Relaxed point defects in PtGe2 (Pnnm)

Each is one defect in a periodic cell, named by the atoms that it adds and removes. Nearby atoms may have rearranged, and its site needn't be the most stable one. Unless it was free, the lattice is the bulk crystal's, which may come from another functional.

Fe in place of one Pt atom (FeGe32Pt15, net moment 2.7 μB), relaxed in r2SCAN:
48
Lattice="-5.7629 -6.2267 5.9234 5.7629 -6.2267 5.9234 5.7629 6.2267 5.9234" pbc="T T T"
Ge -0.957 -2.319 2.946
Pt 0.005 0.003 2.94
Pt -2.868 -3.099 4.439
Pt 2.882 -3.113 4.446
Ge 1.907 -0.788 4.429
Ge 3.852 0.784 4.441
Pt 2.878 3.105 4.442
Fe -5.758 -6.223 5.926
Pt 0.005 -6.224 5.925
Ge 0.969 -3.899 5.925
Ge -0.965 -2.317 5.925
Ge 4.797 -2.331 5.925
Pt 0.005 0.003 5.925
Ge 4.777 3.905 5.925
Ge -3.865 -7.001 7.344
Ge 3.875 -5.446 7.343
Ge 1.914 -7.016 7.408
Ge -1.904 -5.432 7.408
Pt -2.868 -3.1 7.411
Pt 2.881 -3.113 7.404
Ge 1.907 -0.788 7.421
Ge 3.852 0.784 7.41
Pt 2.878 3.105 7.408
Ge -0.969 -8.545 8.89
Pt 0.005 -6.224 8.886
Ge 0.979 -3.903 8.888
Ge 6.73 -3.902 8.87
Ge -0.957 -2.319 8.904
Ge 4.794 -2.318 8.884
Pt 0.005 0.003 8.91
Pt 5.768 0.003 8.888
Ge 6.742 2.324 8.885
Ge 1.922 -7.005 10.364
Ge 3.866 -5.433 10.352
Pt 2.892 -3.108 10.369
Ge 1.898 -0.775 10.431
Ge 7.677 -0.789 10.366
Ge 3.859 0.795 10.366
Ge 9.638 0.78 10.431
Ge 0.999 -10.126 11.849
Pt 0.006 -6.224 11.849
Ge 0.978 -3.89 11.849
Ge 6.737 -3.903 11.848
Ge 4.803 -2.321 11.849
Ge 1.922 -7.005 13.334
Ge 3.866 -5.433 13.346
Pt 2.892 -3.108 13.329
Ge 6.731 -3.902 14.828

Fe in place of one Ge atom (FeGe31Pt16, net moment 3.3 μB), relaxed in r2SCAN:
48
Lattice="-5.7629 -6.2267 5.9234 5.7629 -6.2267 5.9234 5.7629 6.2267 5.9234" pbc="T T T"
Ge -0.95 -2.311 2.951
Pt 2.853 -3.112 4.405
Ge 1.896 -0.786 4.417
Ge 3.831 0.786 4.431
Pt -2.821 -3.082 4.477
Ge 0.996 -3.914 5.923
Ge -0.915 -2.316 5.923
Ge 4.76 -2.344 5.923
Pt 0.028 0.013 5.923
Pt 5.753 0.006 5.923
Ge 4.714 3.841 5.923
Ge -3.832 -7.009 7.378
Ge 1.893 -7.034 7.431
Ge -1.893 -5.42 7.384
Ge 3.817 -5.441 7.406
Pt -2.821 -3.082 7.37
Pt 2.853 -3.112 7.441
Ge 1.896 -0.786 7.43
Ge 3.831 0.786 7.416
Ge 6.72 -3.883 8.731
Pt 5.771 -6.215 8.803
Ge -0.973 -8.535 8.893
Pt -0.005 -6.219 8.911
Ge 0.969 -3.906 8.913
Ge -0.95 -2.311 8.896
Ge 4.79 -2.308 8.878
Pt 5.758 0.008 8.859
Ge 6.732 2.321 8.857
Pt 8.604 -3.133 10.296
Ge 7.656 -0.807 10.339
Ge 1.922 -7.009 10.379
Ge 3.887 -5.439 10.359
Pt 2.899 -3.116 10.391
Ge 1.931 -0.783 10.392
Ge 3.87 0.806 10.386
Ge 9.58 0.785 10.364
Fe 0.942 -10.156 11.847
Ge 0.966 -3.9 11.847
Ge 6.766 -3.906 11.847
Ge 4.826 -2.335 11.847
Pt 11.454 -0.054 11.847
Pt 5.789 -0.008 11.847
Ge 1.922 -7.009 13.314
Ge 3.887 -5.439 13.335
Pt 2.899 -3.116 13.303
Pt 8.604 -3.133 13.398
Pt 5.771 -6.215 14.891
Ge 6.72 -3.883 14.963
